Relaxed surfaces of Fe3GaSi2 (P6/mmm)

Miller indices refer to the conventional cell with roughly a = 4.9 Å, c = 3.8 Å. A slab's termination, or an adsorbate's site, needn't be the most stable one. Unless it was free, the lattice is the bulk crystal's, which may come from another functional.

A (10-10) slab (12 Fe, 4 Ga and 8 Si atoms), relaxed in r2SCAN with the first 12 atoms held:
24
Lattice="4.9138 0 0 0 7.7481 0 0 0 21.2325" pbc="T T F"
Si 2.457 1.937 6.13
Si 2.457 5.811 6.13
Fe 1.245 0 6.547
Fe 3.669 0 6.547
Fe 1.245 3.874 6.547
Fe 3.669 3.874 6.547
Si 0 1.937 6.998
Si 0 5.811 6.998
Fe 0 0 8.657
Ga 2.457 0 8.657
Fe 0 3.874 8.657
Ga 2.457 3.874 8.657
Si 0 1.937 10.145
Si 0 5.811 10.145
Fe 1.223 0 10.802
Fe 3.69 0 10.802
Fe 1.223 3.874 10.802
Fe 3.69 3.874 10.802
Si 2.457 1.937 11.497
Si 2.457 5.811 11.497
Fe 2.457 0 12.848
Fe 2.457 3.874 12.848
Ga 0 0 13.014
Ga 0 3.874 13.014

A (10-10) slab (12 Fe, 4 Ga and 8 Si atoms), relaxed in r2SCAN with the first 12 atoms held:
24
Lattice="4.9138 0 0 0 7.7481 0 0 0 21.2325" pbc="T T F"
Ga 0 0 5.741
Ga 0 3.874 5.741
Fe 2.457 0 5.9
Fe 2.457 3.874 5.9
Si 2.457 1.937 7.25
Si 2.457 5.811 7.25
Fe 1.228 0 7.948
Fe 3.685 0 7.948
Fe 1.228 3.874 7.948
Fe 3.685 3.874 7.948
Si 0 1.937 8.657
Si 0 5.811 8.657
Fe 0 0 10.134
Ga 2.457 0 10.061
Fe 0 3.874 10.134
Ga 2.457 3.874 10.061
Si 0 1.937 11.771
Si 0 5.811 11.771
Fe 1.25 0 12.205
Fe 3.664 0 12.205
Fe 1.25 3.874 12.205
Fe 3.664 3.874 12.205
Si 2.457 1.937 12.624
Si 2.457 5.811 12.624

A (10-10) slab with H added as an adsorbate (24 Fe, 8 Ga, 1 H and 16 Si atoms, net moment 0.7 μB), relaxed in r2SCAN with the first 24 atoms held:
49
Lattice="4.9138 7.7481 0 -4.9138 7.7481 0 0 0 21.2325" pbc="T T F"
Si -2.457 5.811 6.13
Si 2.457 5.811 6.13
Si -2.457 9.685 6.13
Si 2.457 9.685 6.13
Fe -1.245 3.874 6.547
Fe 1.245 3.874 6.547
Fe -3.669 7.748 6.547
Fe -1.245 7.748 6.547
Fe 1.245 7.748 6.547
Fe 3.669 7.748 6.547
Fe -1.245 11.622 6.547
Fe 1.245 11.622 6.547
Si 0 1.937 6.998
Si 0 5.811 6.998
Si 0 9.685 6.998
Si 0 13.559 6.998
Fe 0 0 8.657
Ga -2.457 3.874 8.657
Fe 0 3.874 8.657
Ga 2.457 3.874 8.657
Ga -2.457 7.748 8.657
Fe 0 7.748 8.657
Ga 2.457 7.748 8.657
Fe 0 11.622 8.657
Si -0.009 1.932 10.129
Si -0.009 5.816 10.129
Si 0 9.685 10.138
Si -0.001 13.559 10.138
Fe -1.221 3.874 10.793
Fe 1.208 3.874 10.816
Fe -1.223 7.749 10.796
Fe 1.229 7.746 10.795
Fe 3.691 7.748 10.796
Fe -3.685 7.75 10.795
Fe -1.227 11.622 10.798
Fe 1.234 11.622 10.829
Si -2.452 5.81 11.494
Si 2.475 5.81 11.485
Si -2.439 9.685 11.484
Si 2.462 9.687 11.494
Fe -2.456 7.748 12.841
Fe 2.458 7.748 12.841
Fe 2.424 3.872 12.862
Fe 2.381 11.623 12.905
Ga -0.005 3.872 13.025
Ga 0.002 7.754 12.999
Ga -0.045 11.622 13.017
Ga 0.001 15.491 12.999
H -1.341 3.876 14.117

A (10-10) slab with H added as an adsorbate (24 Fe, 8 Ga, 1 H and 16 Si atoms, net moment 0.4 μB), relaxed in r2SCAN with the first 24 atoms held:
49
Lattice="4.9138 7.7481 0 -4.9138 7.7481 0 0 0 21.2325" pbc="T T F"
Ga 0 0 5.741
Ga 0 3.874 5.741
Ga 0 7.748 5.741
Ga 0 11.622 5.741
Fe -2.457 3.874 5.9
Fe 2.457 3.874 5.9
Fe -2.457 7.748 5.9
Fe 2.457 7.748 5.9
Si -2.457 5.811 7.25
Si 2.457 5.811 7.25
Si -2.457 9.685 7.25
Si 2.457 9.685 7.25
Fe -1.228 3.874 7.948
Fe 1.228 3.874 7.948
Fe -3.685 7.748 7.948
Fe -1.228 7.748 7.948
Fe 1.228 7.748 7.948
Fe 3.685 7.748 7.948
Fe -1.228 11.622 7.948
Fe 1.228 11.622 7.948
Si 0 1.937 8.657
Si 0 5.811 8.657
Si 0 9.685 8.657
Si 0 13.559 8.657
Fe 0 0 10.111
Ga -2.457 3.874 10.053
Fe 0 3.893 10.117
Ga 2.457 3.874 10.053
Ga -2.463 7.748 10.091
Fe 0 7.748 10.137
Ga 2.463 7.748 10.091
Fe 0 11.604 10.117
Si 0 1.947 11.658
Si 0 13.549 11.658
Si 0 5.814 11.762
Si 0 9.682 11.762
Fe -1.25 3.872 12.181
Fe 1.25 3.872 12.181
Fe -1.249 7.748 12.224
Fe 1.249 7.748 12.224
Fe -1.25 11.624 12.181
Fe 1.25 11.624 12.181
Fe -3.711 7.748 12.27
Fe 3.711 7.748 12.27
Si -2.466 5.811 12.63
Si 2.466 5.811 12.63
Si -2.466 9.685 12.63
Si 2.466 9.685 12.63
H 0 0 13.479

A (10-10) slab with CO added as an adsorbate (1 C, 24 Fe, 8 Ga, 1 O and 16 Si atoms, net moment 0.4 μB), relaxed in r2SCAN with the first 24 atoms held:
50
Lattice="4.9138 7.7481 0 -4.9138 7.7481 0 0 0 21.2325" pbc="T T F"
Si -2.457 5.811 6.13
Si 2.457 5.811 6.13
Si -2.457 9.685 6.13
Si 2.457 9.685 6.13
Fe -1.245 3.874 6.547
Fe 1.245 3.874 6.547
Fe -3.669 7.748 6.547
Fe -1.245 7.748 6.547
Fe 1.245 7.748 6.547
Fe 3.669 7.748 6.547
Fe -1.245 11.622 6.547
Fe 1.245 11.622 6.547
Si 0 1.937 6.998
Si 0 5.811 6.998
Si 0 9.685 6.998
Si 0 13.559 6.998
Fe 0 0 8.657
Ga -2.457 3.874 8.657
Fe 0 3.874 8.657
Ga 2.457 3.874 8.657
Ga -2.457 7.748 8.657
Fe 0 7.748 8.657
Ga 2.457 7.748 8.657
Fe 0 11.622 8.657
Si 0.008 1.94 10.127
Si -0.008 9.688 10.127
Si -0.002 5.808 10.152
Si 0.002 13.556 10.152
Fe -1.234 3.864 10.79
Fe 1.227 3.875 10.811
Fe -3.689 7.745 10.81
Fe -1.225 7.745 10.81
Fe 1.226 7.754 10.769
Fe 3.688 7.754 10.769
Fe -1.227 11.623 10.811
Fe 1.234 11.612 10.79
Si 2.457 5.813 11.38
Si -2.457 5.807 11.533
Si -2.457 9.701 11.466
Si 2.457 9.651 11.499
Fe 2.457 11.568 12.846
Fe 2.457 3.887 12.895
Fe 2.457 7.649 12.894
Fe -2.457 7.787 12.865
Ga -0.039 0.063 13.011
Ga -0.025 3.665 12.973
Ga 0.039 7.812 13.011
Ga 0.025 11.413 12.973
C 2.456 6.273 13.968
O 2.456 5.251 14.581

A (10-10) slab with CO added as an adsorbate (1 C, 24 Fe, 8 Ga, 1 O and 16 Si atoms, net moment 1.1 μB), relaxed in r2SCAN with the first 24 atoms held:
50
Lattice="4.9138 7.7481 0 -4.9138 7.7481 0 0 0 21.2325" pbc="T T F"
Si -2.457 5.811 6.13
Si 2.457 5.811 6.13
Si -2.457 9.685 6.13
Si 2.457 9.685 6.13
Fe -1.245 3.874 6.547
Fe 1.245 3.874 6.547
Fe -3.669 7.748 6.547
Fe -1.245 7.748 6.547
Fe 1.245 7.748 6.547
Fe 3.669 7.748 6.547
Fe -1.245 11.622 6.547
Fe 1.245 11.622 6.547
Si 0 1.937 6.998
Si 0 5.811 6.998
Si 0 9.685 6.998
Si 0 13.559 6.998
Fe 0 0 8.657
Ga -2.457 3.874 8.657
Fe 0 3.874 8.657
Ga 2.457 3.874 8.657
Ga -2.457 7.748 8.657
Fe 0 7.748 8.657
Ga 2.457 7.748 8.657
Fe 0 11.622 8.657
Si -0.006 1.941 10.15
Si -0.007 5.808 10.149
Si 0.006 9.689 10.15
Si 0.007 13.556 10.149
Fe -1.228 3.874 10.807
Fe 1.225 3.874 10.775
Fe 1.228 7.735 10.799
Fe 3.686 7.735 10.799
Fe -3.686 7.762 10.799
Fe -1.228 7.762 10.799
Fe -1.225 11.622 10.775
Fe 1.228 11.623 10.807
Si -2.457 5.818 11.483
Si 2.457 5.758 11.53
Si -2.457 9.738 11.532
Si 2.457 9.68 11.486
Fe 2.457 7.729 12.84
Fe -2.457 7.766 12.84
Fe -2.457 3.876 12.871
Fe 2.457 3.876 12.925
Ga 0.042 3.877 13.004
Ga 0 7.745 13.002
Ga -0.042 11.625 13.004
Ga 0 15.493 13.003
C 2.457 3.875 14.705
O 2.457 3.875 15.859

A (10-10) slab (24 Fe, 8 Ga and 16 Si atoms), relaxed in r2SCAN with the first 24 atoms held:
48
Lattice="4.9138 7.7481 0 -4.9138 7.7481 0 0 0 21.2325" pbc="T T F"
Si -2.457 5.811 6.13
Si 2.457 5.811 6.13
Si -2.457 9.685 6.13
Si 2.457 9.685 6.13
Fe -1.245 3.874 6.547
Fe 1.245 3.874 6.547
Fe -3.669 7.748 6.547
Fe -1.245 7.748 6.547
Fe 1.245 7.748 6.547
Fe 3.669 7.748 6.547
Fe -1.245 11.622 6.547
Fe 1.245 11.622 6.547
Si 0 1.937 6.998
Si 0 5.811 6.998
Si 0 9.685 6.998
Si 0 13.559 6.998
Fe 0 0 8.657
Ga -2.457 3.874 8.657
Fe 0 3.874 8.657
Ga 2.457 3.874 8.657
Ga -2.457 7.748 8.657
Fe 0 7.748 8.657
Ga 2.457 7.748 8.657
Fe 0 11.622 8.657
Si 0 1.937 10.138
Si 0 5.811 10.138
Si 0 9.685 10.138
Si 0 13.56 10.138
Fe -1.224 3.874 10.8
Fe 1.223 3.874 10.801
Fe -3.69 7.749 10.801
Fe -1.224 7.749 10.801
Fe 1.223 7.748 10.801
Fe 3.69 7.748 10.801
Fe -1.223 11.623 10.801
Fe 1.224 11.623 10.8
Si -2.457 5.812 11.489
Si 2.457 5.811 11.488
Si -2.457 9.686 11.488
Si 2.457 9.685 11.489
Fe -2.457 3.875 12.847
Fe 2.457 3.875 12.849
Fe -2.457 7.749 12.847
Fe 2.457 7.748 12.847
Ga 0 0.001 13.015
Ga 0.001 3.874 13.015
Ga 0 7.749 13.015
Ga -0.001 11.622 13.015
